Relaxed structures from a DFT study of N on O's site in amorphous Ga2O3

They can include metastable forms and reference structures, such as a clean host or a free molecule. Learned potentials proposed many of the starting structures, and made any amorphous part.

A periodic cell (Ga72NO107, charge +1), relaxed in r2SCAN:
180
Lattice="12.7443 0 0 0 12.7443 0 0 0 12.7443" pbc="T T T"
O 3.404 11.128 0.211
Ga 7.928 12.037 0.198
O 4.165 3.818 0.461
O 9.805 7.69 0.634
O 8.944 10.474 0.571
Ga 1.63 10.701 0.563
O 6.243 11.298 0.629
O 0.948 12.447 0.621
O 10.845 4.014 0.714
Ga 8.045 7.061 0.695
O 1.572 5.214 0.791
O 5.163 6.331 0.795
Ga 11.809 12.42 0.801
O 7.755 5.307 0.919
Ga 5.91 4.506 0.974
Ga 6.019 9.492 0.991
Ga 8.699 3.706 1.081
O 1.006 2.616 1.299
O 12.691 7.427 1.253
Ga 2.105 1.116 1.412
O 6.892 2.93 1.382
O 8.377 0.49 1.529
O 11.158 1.171 1.642
Ga 11.976 2.881 1.618
Ga 2.665 3.893 1.62
O 11.541 10.745 1.612
Ga 4.568 11.77 1.585
O 7.067 8.24 1.764
Ga 10.994 7.329 1.946
O 3.028 7.642 1.961
Ga 1.476 6.586 2.118
O 1.49 9.939 2.249
Ga 6.939 1.386 2.334
O 4.745 10.065 2.335
Ga 9.736 10.386 2.276
O 5.346 0.46 2.379
O 3.119 2.392 2.535
Ga 4.509 6.471 2.571
O 9.291 3.142 2.704
O 2.847 12.608 2.732
Ga 3.152 9.256 2.818
O 5.569 4.921 2.884
O 2.916 5.304 2.949
Ga 9.602 1.169 2.983
O 10.732 8.857 3.055
Ga 12.595 10.313 3.11
O 10.431 6.218 3.227
O 12.028 3.777 3.274
O 8.035 10.112 3.348
Ga 4.146 1.305 3.528
O 0.103 12.103 3.53
Ga 10.294 4.426 3.565
O 10.007 11.888 3.576
Ga 6.954 8.577 3.697
O 5.276 7.706 3.785
O 7.87 1.111 3.914
O 0.836 6.535 3.921
O 8.186 7.271 4.24
Ga 1.678 12.721 4.347
O 10.72 1.669 4.415
O 5.575 2.208 4.361
Ga 5.53 4.032 4.458
Ga 9.904 7.939 4.509
O 3.137 9.28 4.604
Ga 11.611 0.129 4.709
Ga 12.674 2.828 4.718
Ga 8.772 11.107 4.75
Ga 2.291 5.38 4.763
O 12.735 9.776 4.92
O 1.633 3.637 5.002
O 3.055 1.196 5.064
O 0.436 1.15 5.22
O 9.344 4.542 5.173
Ga 6.775 0.988 5.396
O 9.732 9.635 5.399
Ga 8.026 5.853 5.473
Ga 0.01 6.977 5.5
Ga 4.509 8.204 5.483
O 3.193 6.814 5.556
O 6.333 9.349 5.627
O 4.065 4.317 5.657
O 6.53 4.901 5.724
O 2.21 11.594 5.713
O 10.954 7.089 5.819
O 5.298 12.411 5.755
Ga 1.854 9.776 5.87
O 7.811 12.07 5.94
Ga 2.964 2.848 6.123
O 11.893 3.724 6.156
Ga 11.347 10.109 6.154
O 11.144 11.964 6.3
Ga 3.646 0.063 6.519
O 1.05 5.775 6.531
Ga 6.367 11.036 6.477
Ga 10.111 3.595 6.587
O 5.563 7.209 6.745
O 0.864 8.25 6.654
O 7.018 2.055 6.883
O 8.376 7.047 6.854
Ga 5.064 5.414 7.018
O 3.291 9.094 7.096
O 4.061 1.795 7.27
O 9.852 1.957 7.299
Ga 0.47 4.236 7.329
Ga 2.449 7.122 7.263
Ga 7.028 8.289 7.259
Ga 10.074 6.859 7.644
O 2.011 3.298 7.699
O 11.102 9.125 7.673
Ga 10.8 0.328 7.787
O 8.093 9.941 7.835
O 9.692 4.906 7.863
O 3.558 5.844 8.102
O 5.56 10.717 8.101
O 2.956 12.119 8.126
Ga 8.185 1.469 8.225
Ga 5.536 2.338 8.181
Ga 3.744 10.406 8.339
O 0.886 10.48 8.275
O 12.5 0.786 8.418
O 5.704 4.198 8.367
O 11.805 6.601 8.429
Ga 12.683 8.232 8.356
Ga 1.145 12.285 8.742
O 9.224 0.066 8.771
Ga 9.746 9.76 8.883
O 6.38 0.892 9.002
O 12.426 3.921 8.957
O 1.747 7.365 9.039
O 6.587 8.293 9.149
O 9.509 7.768 9.224
Ga 2.647 3.101 9.43
Ga 7.005 10.117 9.424
O 10.916 11.253 9.425
Ga 8.9 4.407 9.45
N 0.498 9.652 9.457
O 8.093 2.771 9.608
Ga 12.548 2.199 9.858
Ga 11.786 5.449 9.859
O 7.584 5.596 9.9
Ga 3.056 6.166 9.884
O 1.621 1.68 10.023
O 3.532 9.679 10.012
O 4.297 2.659 10.053
Ga 5.926 4.763 10.144
Ga 7.901 7.384 10.057
Ga 5.656 0.075 10.425
Ga 1.982 8.788 10.413
O 8.707 10.06 10.44
O 2.199 4.615 10.47
O 10.902 1.706 10.576
O 10.27 4.766 10.621
O 4.814 6.133 10.624
O 1.054 11.948 10.591
O 3.916 12.286 10.626
Ga 10.012 12.694 10.552
Ga 12.174 10.71 10.736
O 6.137 11.05 10.739
Ga 2.363 0.368 11.198
O 12.678 6.346 11.273
O 8.362 0.238 11.409
Ga 7.524 2.143 11.368
O 2.704 7.33 11.424
Ga 4.423 10.55 11.405
O 12.609 3.407 11.477
O 11.227 9.085 11.489
O 6.238 3.724 11.626
Ga 10.702 3.27 11.732
O 7.888 7.934 11.808
O 5.965 1.194 11.881
Ga 4.59 2.523 11.943
Ga 0.954 4.832 11.866
O 11.216 11.951 11.869
Ga 9.398 9.185 11.994
Ga 4.419 7.202 12.123
O 1.035 9.422 12.078
O 8.936 2.874 12.227
Ga 12.507 7.98 12.232
O 5.023 8.945 12.288
O 3.103 1.345 12.563

A periodic cell (Ga72NO107, charge +1), relaxed in HSE06:
180
Lattice="12.7443 0 0 0 12.7443 0 0 0 12.7443" pbc="T T T"
O 3.422 11.133 0.207
Ga 7.956 12.032 0.194
O 4.176 3.814 0.458
O 9.806 7.662 0.628
O 8.961 10.466 0.576
Ga 1.647 10.705 0.562
O 6.273 11.281 0.623
O 0.952 12.435 0.64
O 10.838 3.976 0.721
Ga 8.052 7.038 0.683
O 1.58 5.216 0.791
O 5.142 6.327 0.799
Ga 11.817 12.403 0.815
O 7.74 5.292 0.917
Ga 5.899 4.507 1.001
Ga 6.027 9.476 0.977
Ga 8.678 3.685 1.073
O 0.999 2.611 1.299
O 12.681 7.414 1.265
Ga 2.104 1.121 1.409
O 6.874 2.927 1.385
O 8.361 0.496 1.523
Ga 11.969 2.849 1.624
Ga 2.673 3.899 1.612
O 11.552 10.731 1.634
Ga 4.615 11.758 1.551
O 11.154 1.147 1.655
O 7.069 8.219 1.744
Ga 10.98 7.31 1.952
O 3.018 7.644 1.984
Ga 1.472 6.585 2.123
Ga 6.917 1.378 2.324
O 1.513 9.956 2.252
O 4.752 10.062 2.313
Ga 9.742 10.367 2.284
O 5.319 0.462 2.366
O 3.117 2.406 2.527
Ga 4.497 6.471 2.573
O 9.271 3.132 2.696
Ga 3.165 9.262 2.821
O 2.814 12.645 2.76
O 5.555 4.922 2.895
O 2.911 5.308 2.95
Ga 9.573 1.154 2.983
O 10.697 8.831 3.049
Ga 12.623 10.331 3.113
O 10.429 6.19 3.222
O 12.011 3.744 3.28
O 8.022 10.08 3.348
Ga 4.118 1.304 3.525
O 0.089 12.109 3.549
Ga 10.281 4.404 3.555
O 9.975 11.866 3.561
Ga 6.961 8.546 3.673
O 5.279 7.707 3.776
O 7.832 1.095 3.901
O 0.836 6.535 3.929
O 8.189 7.259 4.246
O 10.661 1.649 4.418
O 5.551 2.202 4.359
Ga 1.665 12.738 4.351
Ga 5.532 4.024 4.465
Ga 9.897 7.941 4.517
O 3.16 9.287 4.605
Ga 11.597 0.149 4.701
Ga 12.71 2.866 4.726
Ga 8.75 11.089 4.737
Ga 2.291 5.402 4.762
O 12.733 9.769 4.908
O 1.652 3.665 5.021
O 3.041 1.216 5.082
O 0.418 1.175 5.192
O 9.352 4.539 5.173
Ga 6.754 0.974 5.39
O 9.735 9.641 5.393
Ga 8.033 5.843 5.478
Ga 0.018 6.995 5.506
Ga 4.524 8.201 5.481
O 3.19 6.828 5.556
O 6.319 9.339 5.644
O 4.08 4.325 5.668
O 6.542 4.887 5.722
O 2.2 11.599 5.703
O 10.962 7.103 5.819
O 5.276 12.408 5.758
Ga 1.87 9.779 5.858
O 7.78 12.046 5.917
Ga 2.981 2.863 6.139
Ga 11.346 10.122 6.141
O 11.912 3.727 6.167
O 11.158 11.978 6.293
Ga 3.63 0.071 6.519
O 1.049 5.796 6.541
Ga 6.339 11.029 6.47
Ga 10.13 3.608 6.582
O 5.574 7.195 6.732
O 0.868 8.27 6.653
O 8.384 7.048 6.846
O 7.009 2.022 6.886
Ga 5.069 5.41 7.021
O 3.288 9.103 7.095
O 4.063 1.794 7.279
O 9.856 1.976 7.289
Ga 0.487 4.254 7.337
Ga 2.455 7.142 7.265
Ga 7.033 8.286 7.251
Ga 10.081 6.86 7.64
O 2.025 3.317 7.708
O 11.112 9.153 7.67
Ga 10.809 0.364 7.759
O 8.09 9.938 7.841
O 9.706 4.914 7.859
O 3.569 5.87 8.1
O 5.55 10.722 8.101
O 2.934 12.115 8.114
Ga 8.196 1.475 8.221
Ga 5.538 2.331 8.187
Ga 3.734 10.412 8.34
O 0.888 10.473 8.324
O 12.498 0.782 8.43
O 5.694 4.191 8.371
O 11.806 6.62 8.444
Ga 12.681 8.251 8.355
O 9.258 0.09 8.763
Ga 1.133 12.279 8.76
Ga 9.739 9.76 8.883
O 6.398 0.916 9.034
O 12.438 3.935 8.957
O 1.755 7.38 9.036
O 6.591 8.286 9.136
O 9.513 7.772 9.208
Ga 2.643 3.108 9.441
Ga 8.911 4.417 9.444
Ga 6.999 10.108 9.418
N 0.494 9.655 9.476
O 10.893 11.234 9.463
O 8.116 2.78 9.593
Ga 12.549 2.215 9.865
Ga 11.796 5.458 9.866
O 7.593 5.603 9.882
Ga 3.063 6.176 9.877
O 1.612 1.695 10.031
Ga 7.911 7.392 10.044
O 3.515 9.691 10.012
O 4.283 2.642 10.057
Ga 5.941 4.771 10.138
Ga 5.657 0.073 10.429
Ga 1.976 8.788 10.419
O 8.69 10.022 10.442
O 2.206 4.629 10.469
O 10.917 1.712 10.59
O 10.278 4.768 10.614
O 4.82 6.128 10.623
O 1.058 11.959 10.606
O 3.919 12.29 10.621
Ga 10.033 12.701 10.552
O 6.128 11.047 10.725
Ga 12.162 10.701 10.752
Ga 2.373 0.381 11.187
Ga 7.525 2.143 11.342
O 12.685 6.356 11.278
O 8.382 0.231 11.407
O 2.72 7.334 11.413
Ga 4.421 10.547 11.393
O 12.605 3.437 11.468
O 11.229 9.083 11.517
O 6.241 3.707 11.594
Ga 10.699 3.277 11.732
O 7.901 7.91 11.801
O 5.974 1.19 11.879
Ga 4.603 2.522 11.937
Ga 0.962 4.845 11.865
O 11.23 11.955 11.881
Ga 9.398 9.172 11.997
Ga 4.429 7.198 12.115
O 1.048 9.411 12.096
O 8.925 2.88 12.213
Ga 12.51 7.981 12.25
O 5.027 8.942 12.279
O 3.103 1.344 12.562

A periodic cell (Ga72NO107, net moment 1 μB), relaxed in r2SCAN:
180
Lattice="12.7443 0 0 0 12.7443 0 0 0 12.7443" pbc="T T T"
O 3.447 11.157 0.237
Ga 7.906 12.059 0.236
O 4.171 3.84 0.422
O 8.935 10.506 0.624
O 0.953 12.41 0.55
O 10.847 3.978 0.714
O 9.767 7.705 0.666
Ga 1.692 10.693 0.663
O 6.244 11.296 0.729
O 1.57 5.237 0.813
Ga 8.011 7.073 0.768
Ga 11.825 12.369 0.797
O 7.748 5.301 0.931
O 5.199 6.33 0.872
Ga 5.901 4.5 1.036
Ga 8.697 3.696 1.087
Ga 5.994 9.499 1.1
O 1.029 2.619 1.234
Ga 2.137 1.123 1.266
O 12.671 7.45 1.303
O 6.886 2.931 1.408
O 8.369 0.529 1.545
Ga 12.004 2.858 1.595
Ga 2.682 3.932 1.617
O 11.55 10.723 1.64
O 11.216 1.132 1.653
Ga 4.55 11.782 1.661
O 7.071 8.269 1.869
Ga 10.958 7.308 1.97
O 3.075 7.66 2.012
Ga 1.498 6.637 2.107
O 1.514 9.927 2.332
Ga 9.72 10.414 2.325
O 5.367 0.457 2.438
Ga 6.954 1.419 2.425
O 3.17 2.38 2.409
O 4.713 10.086 2.44
O 2.821 12.62 2.612
O 9.3 3.106 2.701
Ga 4.528 6.489 2.662
O 5.573 4.926 2.935
Ga 9.634 1.155 2.979
O 2.916 5.312 2.975
Ga 3.144 9.24 2.96
O 10.36 6.141 3.143
O 10.7 8.855 3.065
Ga 12.555 10.125 3.142
O 12.074 3.772 3.241
Ga 4.193 1.408 3.503
Ga 10.325 4.394 3.539
O 8.099 10.139 3.5
O 10.029 11.934 3.554
O 0.129 11.849 3.729
Ga 6.967 8.627 3.823
O 0.85 6.619 3.901
O 5.285 7.733 3.899
O 7.934 1.074 3.966
Ga 1.754 12.679 4.24
O 5.698 2.233 4.281
O 8.258 7.363 4.312
O 10.798 1.68 4.38
Ga 5.624 4.045 4.519
Ga 9.928 8.12 4.645
Ga 11.651 0.116 4.674
Ga 12.708 2.81 4.681
O 3 9.085 4.726
Ga 2.157 5.436 4.751
O 12.664 9.375 4.881
Ga 8.914 11.184 4.869
O 3.132 1.25 5.009
O 1.668 3.647 4.975
O 0.524 1.119 5.082
O 9.372 4.549 5.151
Ga 6.82 0.972 5.433
Ga 0.047 7.389 5.386
Ga 8.127 5.91 5.498
O 9.918 9.769 5.513
O 2.552 11.579 5.457
Ga 4.465 8.19 5.622
O 4.212 4.194 5.749
O 6.609 4.986 5.737
O 3.276 6.66 5.657
O 6.368 9.36 5.741
O 10.994 7.101 5.795
O 5.392 12.414 5.813
O 7.889 12.109 6.041
Ga 2.982 2.845 6.124
Ga 1.952 9.913 6.105
O 11.91 3.622 6.152
O 10.992 12.053 6.238
Ga 11.602 10.233 6.341
Ga 3.684 0.035 6.46
O 0.981 5.804 6.451
Ga 10.129 3.651 6.578
Ga 6.462 11.051 6.58
O 1.02 8.239 6.788
O 6.953 2.062 6.911
O 8.438 7.1 6.903
O 5.556 7.206 6.865
Ga 5.091 5.383 7.04
O 3.435 9.243 7.163
O 0.526 10.775 7.202
O 4 1.728 7.319
O 9.762 2.023 7.255
Ga 0.443 4.274 7.29
Ga 2.383 6.886 7.301
Ga 7.042 8.278 7.327
Ga 10.727 0.448 7.689
O 1.977 3.312 7.664
Ga 10.172 6.956 7.658
O 11.115 9.034 7.716
O 9.738 4.959 7.85
O 8.118 9.946 7.897
O 2.844 12.022 8.028
Ga 8.144 1.51 8.246
Ga 5.467 2.324 8.228
O 3.56 5.665 8.152
O 5.65 10.839 8.236
O 12.434 0.82 8.329
O 5.775 4.178 8.385
Ga 0.004 8.246 8.392
Ga 0.955 12.136 8.403
O 11.874 6.603 8.47
Ga 3.846 10.477 8.473
O 9.238 0.12 8.776
O 12.418 3.938 8.927
Ga 9.767 9.726 8.92
O 6.397 0.934 9.077
O 1.887 7.32 9.086
O 6.613 8.315 9.217
O 9.543 7.765 9.3
Ga 2.613 3.125 9.396
Ga 8.937 4.438 9.423
O 10.92 11.213 9.405
Ga 7.049 10.13 9.51
O 8.139 2.801 9.621
Ga 12.526 2.21 9.8
N 0.415 9.354 9.82
Ga 11.818 5.453 9.897
O 7.624 5.614 9.913
Ga 3.133 6.12 9.93
O 1.573 1.721 9.993
O 4.266 2.636 9.998
Ga 5.986 4.768 10.14
Ga 7.929 7.395 10.121
O 3.541 9.641 10.098
O 1.027 11.864 10.287
Ga 5.67 0.043 10.456
O 2.226 4.597 10.512
O 8.738 10.063 10.5
O 3.922 12.213 10.512
Ga 10.009 12.711 10.535
O 10.906 1.72 10.566
O 10.277 4.788 10.628
Ga 2.042 8.68 10.56
O 4.888 6.145 10.653
Ga 12.153 10.726 10.728
O 6.164 11.037 10.854
Ga 2.341 0.317 10.966
O 12.699 6.38 11.312
O 8.36 0.234 11.423
Ga 7.513 2.144 11.361
O 12.59 3.47 11.435
O 2.755 7.228 11.522
Ga 4.442 10.521 11.477
O 6.236 3.683 11.59
O 11.232 9.143 11.628
Ga 10.694 3.279 11.722
O 11.238 11.983 11.841
O 5.942 1.18 11.898
Ga 4.569 2.522 11.898
Ga 0.965 4.853 11.883
O 7.847 7.949 11.871
Ga 9.388 9.188 12.074
O 8.928 2.87 12.23
Ga 4.477 7.176 12.184
Ga 12.54 8.026 12.281
O 1.183 9.345 12.258
O 3.068 1.307 12.39
O 5.027 8.93 12.383

A periodic cell (Ga72NO107, net moment 1 μB), relaxed in HSE06:
180
Lattice="12.7443 0 0 0 12.7443 0 0 0 12.7443" pbc="T T T"
O 3.444 11.155 0.231
Ga 7.905 12.065 0.23
O 4.278 3.788 0.494
O 8.925 10.507 0.639
O 0.92 12.352 0.553
O 10.799 3.902 0.676
O 9.782 7.731 0.708
Ga 1.698 10.677 0.677
Ga 8.042 7.081 0.774
O 6.245 11.31 0.751
Ga 11.8 12.318 0.804
O 0.811 2.486 0.892
O 1.623 5.23 0.892
O 7.774 5.307 0.909
O 5.177 6.323 0.9
Ga 8.716 3.67 1.043
Ga 5.963 4.54 1.107
Ga 5.992 9.523 1.139
Ga 2.017 1.158 1.195
O 12.678 7.458 1.342
O 6.902 2.958 1.398
O 8.305 0.536 1.541
Ga 11.917 2.743 1.56
Ga 4.54 11.82 1.621
O 11.134 1.033 1.686
Ga 2.854 4.056 1.655
O 11.536 10.675 1.659
O 7.058 8.255 1.867
Ga 10.962 7.297 2.008
Ga 1.508 6.684 2.146
O 3.084 7.691 2.058
O 5.235 0.603 2.29
Ga 9.71 10.378 2.34
Ga 6.884 1.437 2.388
O 1.522 9.943 2.361
O 4.696 10.142 2.446
O 2.86 2.457 2.455
O 2.763 12.703 2.597
O 9.285 3.076 2.669
Ga 4.567 6.536 2.696
Ga 9.551 1.118 2.984
O 5.628 4.968 2.975
O 3.014 5.36 3.035
Ga 3.154 9.275 2.997
O 10.396 6.069 3.119
O 10.689 8.827 3.109
O 12.067 3.682 3.182
Ga 12.549 10.106 3.161
Ga 4.05 1.479 3.423
Ga 10.324 4.33 3.52
O 8.097 10.091 3.524
O 9.974 11.895 3.55
Ga 7.003 8.584 3.829
O 0.085 11.82 3.76
O 7.821 1.06 3.935
O 0.891 6.609 3.933
O 5.306 7.768 3.921
O 5.592 2.247 4.234
Ga 1.71 12.676 4.212
O 8.29 7.329 4.323
O 10.666 1.642 4.394
Ga 5.642 4.046 4.542
Ga 11.602 0.135 4.641
Ga 0.056 2.866 4.635
Ga 9.939 8.113 4.704
Ga 2.22 5.473 4.794
O 3.037 9.111 4.76
O 12.664 9.34 4.892
Ga 8.905 11.148 4.887
O 0.483 1.148 4.975
O 3.102 1.275 5.008
O 1.709 3.693 5.018
O 9.379 4.512 5.127
Ga 6.754 0.945 5.413
Ga 0.075 7.389 5.417
O 2.52 11.596 5.437
Ga 8.163 5.88 5.524
O 9.924 9.759 5.551
O 3.305 6.703 5.699
Ga 4.505 8.226 5.667
O 4.221 4.228 5.762
O 6.637 4.965 5.762
O 11.026 7.083 5.82
O 6.365 9.349 5.784
O 5.37 12.382 5.803
O 7.867 12.09 6.025
O 11.94 3.648 6.072
Ga 1.978 9.924 6.134
Ga 3.023 2.856 6.151
O 11.012 12.036 6.222
Ga 3.666 0.036 6.42
Ga 11.626 10.216 6.353
Ga 10.17 3.627 6.537
O 1.014 5.82 6.48
Ga 6.454 11.043 6.597
O 1.034 8.242 6.827
O 6.927 2.014 6.9
O 8.48 7.109 6.894
O 5.593 7.197 6.879
Ga 5.108 5.39 7.057
O 9.786 2.015 7.233
Ga 0.467 4.26 7.246
O 3.462 9.275 7.188
O 0.542 10.771 7.193
O 4.022 1.71 7.299
Ga 2.404 6.907 7.334
Ga 7.079 8.269 7.343
Ga 10.724 0.427 7.653
O 2.008 3.327 7.691
Ga 10.21 6.909 7.69
O 11.15 9.017 7.734
O 9.726 4.947 7.784
O 8.127 9.944 7.909
O 2.844 12.024 8.005
Ga 8.16 1.516 8.209
Ga 5.458 2.305 8.248
O 3.588 5.697 8.178
O 12.439 0.79 8.29
O 5.663 10.869 8.264
O 5.745 4.155 8.391
Ga 0.008 8.192 8.438
Ga 0.963 12.111 8.395
Ga 3.859 10.508 8.504
O 11.891 6.551 8.561
O 9.262 0.146 8.773
O 12.333 3.856 8.795
Ga 9.775 9.707 8.916
O 6.423 0.967 9.124
O 1.914 7.331 9.117
O 6.636 8.318 9.226
O 9.55 7.766 9.287
Ga 2.592 3.145 9.443
Ga 8.935 4.454 9.361
O 10.914 11.207 9.401
Ga 7.062 10.127 9.523
O 8.17 2.809 9.565
Ga 12.498 2.185 9.679
O 7.617 5.628 9.843
N 0.418 9.343 9.844
O 4.227 2.578 10.006
Ga 11.893 5.324 9.982
Ga 3.168 6.138 9.951
O 1.522 1.773 10.05
Ga 6.003 4.778 10.122
Ga 7.953 7.393 10.121
O 3.536 9.649 10.115
O 1.03 11.881 10.27
Ga 5.662 0.031 10.453
O 8.744 10.047 10.501
O 3.916 12.21 10.496
Ga 10.021 12.714 10.532
O 10.966 1.729 10.596
O 2.269 4.623 10.562
O 10.226 4.817 10.588
Ga 2.048 8.673 10.592
O 4.92 6.148 10.676
Ga 12.147 10.729 10.719
Ga 2.343 0.34 10.947
O 6.159 11.033 10.862
O 12.51 3.802 11.25
Ga 7.505 2.128 11.286
O 0.013 6.454 11.35
O 8.377 0.219 11.413
O 6.23 3.635 11.509
O 2.801 7.235 11.543
Ga 4.446 10.513 11.487
Ga 10.659 3.308 11.663
O 11.236 9.162 11.65
O 11.234 11.974 11.833
O 5.959 1.155 11.895
Ga 4.604 2.499 11.898
Ga 1.015 4.939 11.943
O 7.894 7.928 11.87
Ga 9.4 9.202 12.083
O 8.899 2.861 12.172
Ga 4.52 7.189 12.194
Ga 12.535 8.049 12.315
O 1.201 9.328 12.282
O 3.084 1.292 12.394
O 5.054 8.94 12.41

A periodic cell (Ga72NO107, charge -1), relaxed in r2SCAN:
180
Lattice="12.7443 0 0 0 12.7443 0 0 0 12.7443" pbc="T T T"
O 3.474 11.242 0.26
Ga 7.897 12.09 0.264
O 4.16 3.899 0.367
O 0.972 12.477 0.568
O 10.86 4.007 0.7
O 9.666 7.7 0.701
O 8.896 10.539 0.66
Ga 1.715 10.761 0.701
O 6.243 11.302 0.736
O 1.56 5.22 0.792
Ga 7.936 7.065 0.777
Ga 11.836 12.424 0.776
O 7.716 5.288 0.92
O 5.204 6.356 0.87
Ga 5.879 4.502 1.035
Ga 8.675 3.694 1.089
O 12.692 7.481 1.108
Ga 5.967 9.504 1.101
Ga 2.175 1.151 1.27
O 1.067 2.64 1.393
O 6.865 2.928 1.416
O 8.361 0.559 1.575
O 11.211 1.182 1.644
Ga 12.015 2.902 1.6
Ga 2.692 3.943 1.622
O 11.547 10.822 1.663
Ga 4.58 11.789 1.684
Ga 11.019 7.363 1.838
O 7.032 8.277 1.883
Ga 1.449 6.687 2.006
O 3.06 7.667 1.996
O 3.344 2.385 2.305
Ga 9.74 10.462 2.325
O 1.517 9.983 2.369
O 4.699 10.085 2.45
O 5.412 0.4 2.538
Ga 6.946 1.444 2.471
O 2.822 12.662 2.646
O 9.313 3.171 2.708
Ga 4.515 6.498 2.659
O 5.583 4.94 2.931
Ga 9.644 1.196 2.99
O 2.937 5.311 2.957
O 10.774 8.895 3.004
Ga 3.124 9.239 2.959
O 10.459 6.258 3.133
Ga 12.54 10.134 3.142
O 12.063 3.816 3.252
Ga 4.187 1.388 3.52
Ga 10.339 4.493 3.513
O 8.125 10.124 3.509
O 10.017 11.96 3.584
O 0.853 6.652 3.846
Ga 6.976 8.623 3.83
O 0.117 11.844 3.774
O 5.284 7.728 3.906
O 7.964 1.154 3.998
O 5.699 2.235 4.285
O 8.268 7.345 4.295
Ga 1.735 12.681 4.262
O 10.819 1.698 4.384
Ga 5.625 4.05 4.511
Ga 9.988 8.048 4.531
Ga 11.634 0.112 4.699
Ga 12.692 2.816 4.676
Ga 2.132 5.446 4.696
O 2.99 9.072 4.723
O 1.674 3.643 4.916
O 12.699 9.37 4.888
Ga 8.947 11.136 4.9
O 3.119 1.265 5.017
O 0.512 1.127 5.108
O 9.398 4.588 5.133
Ga 6.828 0.974 5.439
Ga 0.07 7.396 5.381
Ga 8.13 5.918 5.513
O 9.96 9.7 5.471
O 2.555 11.578 5.462
O 3.272 6.643 5.64
Ga 4.453 8.181 5.622
O 6.62 4.979 5.734
O 6.379 9.354 5.737
O 4.227 4.184 5.751
O 11.015 7.089 5.769
O 5.384 12.427 5.821
O 7.884 12.088 6.021
Ga 2.966 2.865 6.112
Ga 1.937 9.901 6.101
O 11.903 3.616 6.162
O 10.961 12.016 6.245
O 0.98 5.784 6.403
Ga 11.61 10.185 6.351
Ga 3.671 0.044 6.471
Ga 10.113 3.635 6.557
Ga 6.447 11.049 6.561
O 1.015 8.226 6.815
O 6.953 2.05 6.924
O 8.446 7.1 6.916
O 5.558 7.199 6.862
Ga 5.098 5.371 7.042
O 3.454 9.258 7.137
O 9.749 1.998 7.237
O 0.52 10.765 7.202
O 3.987 1.742 7.323
Ga 0.41 4.294 7.307
Ga 2.38 6.845 7.282
Ga 7.048 8.278 7.328
O 1.949 3.317 7.639
Ga 10.203 6.998 7.628
Ga 10.717 0.426 7.69
O 11.131 8.991 7.738
O 9.717 4.935 7.832
O 8.14 9.925 7.903
O 2.843 12.016 8.032
O 3.561 5.613 8.147
Ga 5.46 2.326 8.236
O 5.662 10.831 8.226
O 12.417 0.783 8.338
Ga 8.141 1.487 8.257
O 5.81 4.177 8.382
O 11.89 6.536 8.397
Ga 0.945 12.102 8.421
Ga 0.041 8.206 8.489
Ga 3.853 10.473 8.46
O 9.236 0.091 8.783
O 12.428 3.906 8.957
O 1.935 7.318 9.041
Ga 9.776 9.696 8.952
O 6.386 0.924 9.08
O 6.619 8.304 9.213
O 9.569 7.736 9.327
Ga 2.6 3.117 9.368
Ga 8.922 4.422 9.405
O 10.93 11.162 9.428
Ga 7.046 10.125 9.509
O 8.134 2.782 9.624
Ga 12.52 2.17 9.813
O 1.578 1.684 9.935
Ga 11.777 5.44 9.854
O 7.629 5.611 9.926
Ga 3.111 6.112 9.926
O 4.265 2.655 9.976
Ga 5.982 4.777 10.139
Ga 7.936 7.395 10.132
N 0.257 9.014 10.12
O 3.555 9.649 10.087
O 1.031 11.809 10.288
Ga 5.661 0.042 10.467
O 10.868 1.715 10.531
O 2.206 4.574 10.498
O 8.708 10.041 10.511
O 3.911 12.225 10.519
Ga 10.021 12.688 10.544
O 10.27 4.732 10.61
Ga 2.041 8.733 10.58
O 4.872 6.142 10.652
Ga 12.157 10.633 10.754
O 6.146 11.034 10.851
Ga 2.314 0.304 10.964
O 12.636 6.256 11.29
O 8.36 0.23 11.434
Ga 7.511 2.14 11.363
O 12.619 3.319 11.507
O 2.737 7.23 11.506
Ga 4.418 10.542 11.487
O 6.242 3.676 11.575
Ga 10.698 3.251 11.725
O 11.286 12.026 11.818
O 5.929 1.186 11.904
Ga 4.555 2.542 11.879
Ga 0.926 4.795 11.87
O 7.774 7.949 11.88
O 11.133 9.255 11.856
Ga 12.578 8.101 11.96
Ga 9.319 9.197 12.129
O 8.93 2.849 12.25
Ga 4.448 7.181 12.182
O 1.298 9.433 12.316
O 3.031 1.361 12.354
O 4.981 8.947 12.395
